Relaxed structures: BiF3

Films of BiF3 with (0001) faces were cut to different thicknesses. Each has the bulk's composition, and bare surfaces. The in-plane lattice was held at the bulk's, and all atoms relaxed.

BiF3 (P-3c1), relaxed in HSE06:
{"group": "P-3c1", "cell": {"a": 7.065, "c": 7.177}, "sites": [["Bi", "6f", 0, 0.3463, 0.25], ["F", "2a", 0, 0, 0.25], ["F", "4d", "1/3", "2/3", 0.184], ["F", "12g", 0.0669, 0.3765, 0.9212]]}

BiF3 (P-3c1), relaxed in PBEsol:
{"group": "P-3c1", "cell": {"a": 7.028, "c": 7.164}, "sites": [["Bi", "6f", 0, 0.3458, 0.25], ["F", "2a", 0, 0, 0.25], ["F", "4d", "1/3", "2/3", 0.1808], ["F", "12g", 0.0642, 0.375, 0.92]]}

BiF3 (P-3c1), relaxed in r2SCAN:
{"group": "P-3c1", "cell": {"a": 7.042, "c": 7.174}, "sites": [["Bi", "6f", 0, 0.3457, 0.25], ["F", "2a", 0, 0, 0.25], ["F", "4d", "1/3", "2/3", 0.181], ["F", "12g", 0.0644, 0.375, 0.9202]]}

BiF3 (P-3c1), relaxed in r2SCAN+SOC:
{"group": "P-3c1", "cell": {"a": 7.046, "c": 7.175}, "sites": [["Bi", "6f", 0, 0.3458, 0.25], ["F", "2a", 0, 0, 0.25], ["F", "4d", "1/3", "2/3", 0.1808], ["F", "12g", 0.0647, 0.3753, 0.9203]]}

The (0001) surface of BiF3 (P-3c1), 3.6 Å film, relaxed in HSE06:
12
Lattice="7.0646 0 0 -3.5323 6.1181 0 0 0 15.4364" pbc="T T F"
F 4.314 0.573 6.527
F 1.871 2.095 6.527
F 4.411 3.45 6.527
F 0 4.079 6.81
F 0 0 7.718
Bi 2.642 0 7.718
Bi -1.321 2.288 7.718
Bi 2.211 3.83 7.718
F 3.532 2.039 8.626
F 0.879 2.668 8.909
F -1.661 4.023 8.909
F 0.782 5.545 8.909

The (0001) surface of BiF3 (P-3c1), 3.6 Å film, relaxed in PBEsol:
12
Lattice="7.028 0 0 -3.514 6.0864 0 0 0 15.4364" pbc="T T F"
F 4.332 0.585 6.533
F 1.855 2.042 6.533
F 4.355 3.459 6.533
F 0 4.058 6.772
F 0 0 7.718
Bi 2.616 0 7.718
Bi -1.308 2.265 7.718
Bi 2.206 3.821 7.718
F 3.514 2.029 8.664
F 0.841 2.627 8.904
F -1.659 4.044 8.904
F 0.818 5.501 8.904

The (0001) surface of BiF3 (P-3c1), 3.6 Å film, relaxed in r2SCAN:
12
Lattice="7.0419 0 0 -3.5209 6.0984 0 0 0 15.4364" pbc="T T F"
F 4.32 0.574 6.53
F 1.858 2.07 6.53
F 4.385 3.454 6.53
F 0 4.066 6.797
F 0 0 7.718
Bi 2.621 0 7.718
Bi -1.31 2.269 7.718
Bi 2.211 3.829 7.718
F 3.521 2.033 8.639
F 0.864 2.644 8.906
F -1.663 4.028 8.906
F 0.799 5.524 8.906

The (0001) surface of BiF3 (P-3c1), 3.6 Å film, relaxed in r2SCAN+SOC:
12
Lattice="7.0464 0 0 -3.5232 6.1024 0 0 0 15.4364" pbc="T T F"
F 4.298 0.56 6.516
F 1.859 2.1 6.516
F 4.413 3.443 6.516
F 0 4.068 6.812
F 0 0 7.718
Bi 2.627 0 7.718
Bi -1.313 2.275 7.718
Bi 2.21 3.828 7.718
F 3.523 2.034 8.625
F 0.889 2.66 8.92
F -1.665 4.002 8.92
F 0.775 5.543 8.92

The (0001) surface of BiF3 (P-3c1), 7.2 Å film, relaxed in HSE06:
24
Lattice="7.0646 0 0 -3.5323 6.1181 0 0 0 19.0182" pbc="T T F"
F 4.409 0.614 6.589
F 1.86 1.993 6.589
F 4.328 3.511 6.589
F 0 4.079 7.167
F 0 0 7.562
Bi 2.503 0.115 7.756
Bi 5.713 2.111 7.756
Bi 2.38 3.892 7.756
F 3.532 2.039 8.516
F 0.944 2.231 8.977
F -2.072 4.185 8.977
F 1.128 5.82 8.977
F 2.404 0.298 10.041
F 5.605 1.933 10.041
F 2.588 3.887 10.041
F 0 4.079 10.502
Bi 1.152 2.226 11.263
Bi -2.181 4.008 11.263
Bi 1.029 6.003 11.263
F 0 0 11.456
F 3.532 2.039 11.851
F -0.796 2.607 12.429
F 1.673 4.125 12.429
F -0.877 5.504 12.429

The (0001) surface of BiF3 (P-3c1), 7.2 Å film, relaxed in PBEsol:
24
Lattice="7.028 0 0 -3.514 6.0864 0 0 0 19.0182" pbc="T T F"
F 4.387 0.607 6.575
F 1.846 1.984 6.575
F 4.309 3.496 6.575
F 0 4.058 7.169
F 0 0 7.535
Bi 2.479 0.115 7.76
Bi 5.689 2.089 7.76
Bi 2.374 3.882 7.76
F 3.514 2.029 8.557
F 0.949 2.191 8.955
F -2.091 4.169 8.955
F 1.142 5.812 8.955
F 2.372 0.274 10.063
F 5.605 1.917 10.063
F 2.565 3.895 10.063
F 0 4.058 10.461
Bi 1.14 2.204 11.258
Bi -2.175 3.997 11.258
Bi 1.035 5.971 11.258
F 0 0 11.484
F 3.514 2.029 11.849
F -0.795 2.59 12.443
F 1.668 4.103 12.443
F -0.873 5.48 12.443

The (0001) surface of BiF3 (P-3c1), 7.2 Å film, relaxed in r2SCAN:
24
Lattice="7.0419 0 0 -3.5209 6.0984 0 0 0 19.0182" pbc="T T F"
F 4.397 0.603 6.584
F 1.845 1.989 6.584
F 4.321 3.506 6.584
F 0 4.066 7.189
F 0 0 7.567
Bi 2.482 0.114 7.76
Bi 5.702 2.092 7.76
Bi 2.379 3.892 7.76
F 3.521 2.033 8.543
F 0.954 2.199 8.967
F -2.094 4.173 8.967
F 1.14 5.825 8.967
F 2.381 0.273 10.051
F 5.615 1.925 10.051
F 2.567 3.9 10.051
F 0 4.066 10.476
Bi 1.142 2.206 11.259
Bi -2.181 4.006 11.259
Bi 1.039 5.985 11.259
F 0 0 11.452
F 3.521 2.033 11.829
F -0.8 2.592 12.434
F 1.676 4.11 12.434
F -0.876 5.495 12.434

The (0001) surface of BiF3 (P-3c1), 7.2 Å film, relaxed in r2SCAN+SOC:
24
Lattice="7.0464 0 0 -3.5232 6.1024 0 0 0 19.0182" pbc="T T F"
F 4.397 0.606 6.586
F 1.85 1.991 6.586
F 4.323 3.505 6.586
F 0 4.068 7.193
F 0 0 7.569
Bi 2.484 0.116 7.761
Bi 5.704 2.093 7.761
Bi 2.382 3.893 7.761
F 3.523 2.034 8.545
F 0.96 2.198 8.972
F -2.1 4.172 8.972
F 1.139 5.835 8.972
F 2.384 0.268 10.046
F 5.623 1.931 10.046
F 2.563 3.904 10.046
F 0 4.068 10.473
Bi 1.141 2.209 11.257
Bi -2.181 4.009 11.257
Bi 1.04 5.986 11.257
F 0 0 11.449
F 3.523 2.034 11.825
F -0.8 2.598 12.432
F 1.674 4.111 12.432
F -0.874 5.496 12.432

The (0001) surface of BiF3 (P-3c1), 10.7 Å film, relaxed in HSE06:
36
Lattice="7.0646 0 0 -3.5323 6.1181 0 0 0 22.6001" pbc="T T F"
F 4.432 0.6 6.609
F 1.836 1.98 6.609
F 4.329 3.538 6.609
F 0 4.079 6.954
F 0 0 7.722
Bi 2.544 0.058 7.729
Bi 5.742 2.174 7.729
Bi 2.31 3.885 7.729
F 3.532 2.039 8.537
F 0.923 2.546 8.993
F -1.788 4.046 8.993
F 0.866 5.644 8.993
F 2.143 0.297 10.009
F 5.736 1.708 10.009
F 2.718 4.113 10.009
F 0 4.079 11.125
F 0 0 11.3
Bi 4.743 0 11.3
Bi 1.161 2.011 11.3
Bi -2.371 4.107 11.3
F 3.532 2.039 11.475
F -0.814 2.005 12.591
F 2.203 4.411 12.591
F -1.389 5.821 12.591
F 4.398 0.474 13.607
F 1.744 2.072 13.607
F 4.455 3.572 13.607
F 0 4.079 14.063
F 0 0 14.878
Bi -1.222 2.233 14.871
Bi 2.21 3.944 14.871
Bi -0.988 6.06 14.871
F 3.532 2.039 15.646
F 0.796 2.58 15.991
F -1.696 4.138 15.991
F 0.9 5.518 15.991

The (0001) surface of BiF3 (P-3c1), 10.7 Å film, relaxed in PBEsol:
36
Lattice="7.028 0 0 -3.514 6.0864 0 0 0 22.6001" pbc="T T F"
F 4.428 0.588 6.605
F 1.81 1.957 6.605
F 4.304 3.541 6.605
F 0 4.058 6.961
F 0 0 7.738
Bi 2.517 0.058 7.742
Bi 5.72 2.151 7.742
Bi 2.305 3.878 7.742
F 3.514 2.029 8.563
F 0.9 2.484 8.983
F -1.813 4.065 8.983
F 0.912 5.624 8.983
F 2.187 0.286 10.038
F 5.687 1.751 10.038
F 2.668 4.049 10.038
F 0 4.058 11.074
F 0 0 11.3
Bi 4.693 0 11.3
Bi 1.168 2.022 11.3
Bi -2.346 4.064 11.3
F 3.514 2.029 11.526
F -0.846 2.037 12.562
F 2.173 4.335 12.562
F -1.327 5.801 12.562
F 4.426 0.462 13.617
F 1.701 2.022 13.617
F 4.414 3.602 13.617
F 0 4.058 14.037
F 0 0 14.862
Bi -1.208 2.209 14.858
Bi 2.206 3.936 14.858
Bi -0.997 6.029 14.858
F 3.514 2.029 15.639
F 0.79 2.546 15.995
F -1.704 4.129 15.995
F 0.914 5.498 15.995

The (0001) surface of BiF3 (P-3c1), 10.7 Å film, relaxed in r2SCAN:
36
Lattice="7.0419 0 0 -3.5209 6.0984 0 0 0 22.6001" pbc="T T F"
F 4.431 0.587 6.611
F 1.814 1.968 6.611
F 4.318 3.544 6.611
F 0 4.066 6.963
Bi 2.523 0.054 7.738
Bi 5.733 2.158 7.738
Bi 2.306 3.886 7.738
F 0 0 7.785
F 3.521 2.033 8.557
F 0.91 2.511 8.986
F -1.801 4.055 8.986
F 0.891 5.631 8.986
F 2.174 0.285 10.028
F 5.708 1.74 10.028
F 2.681 4.073 10.028
F 0 4.066 11.089
F 0 0 11.3
Bi 4.711 0 11.3
Bi 1.165 2.018 11.3
Bi -2.356 4.08 11.3
F 3.521 2.033 11.511
F -0.84 2.025 12.572
F 2.187 4.359 12.572
F -1.347 5.813 12.572
F 4.412 0.467 13.614
F 1.719 2.044 13.614
F 4.431 3.588 13.614
F 0 4.066 14.044
F 0 0 14.815
Bi -1.215 2.212 14.862
Bi 2.213 3.94 14.862
Bi -0.998 6.044 14.862
F 3.521 2.033 15.637
F 0.797 2.555 15.989
F -1.707 4.131 15.989
F 0.91 5.511 15.989

The (0001) surface of BiF3 (P-3c1), 10.7 Å film, relaxed in r2SCAN+SOC:
36
Lattice="7.0464 0 0 -3.5232 6.1024 0 0 0 22.6001" pbc="T T F"
F 4.424 0.59 6.609
F 1.823 1.976 6.609
F 4.323 3.536 6.609
F 0 4.068 6.96
Bi 2.528 0.056 7.736
Bi 5.734 2.162 7.736
Bi 2.307 3.885 7.736
F 0 0 7.782
F 3.523 2.034 8.56
F 0.918 2.521 8.987
F -1.799 4.047 8.987
F 0.881 5.637 8.987
F 2.164 0.284 10.025
F 5.719 1.733 10.025
F 2.687 4.086 10.025
F 0 4.068 11.097
F 0 0 11.3
Bi 4.719 0 11.3
Bi 1.164 2.016 11.3
Bi -2.359 4.087 11.3
F 3.523 2.034 11.504
F -0.836 2.016 12.575
F 2.195 4.37 12.575
F -1.359 5.819 12.575
F 4.404 0.466 13.613
F 1.724 2.056 13.613
F 4.441 3.581 13.613
F 0 4.068 14.04
F 0 0 14.818
Bi -1.216 2.217 14.864
Bi 2.211 3.941 14.864
Bi -0.995 6.047 14.864
F 3.523 2.034 15.64
F 0.8 2.567 15.991
F -1.7 4.126 15.991
F 0.9 5.512 15.991
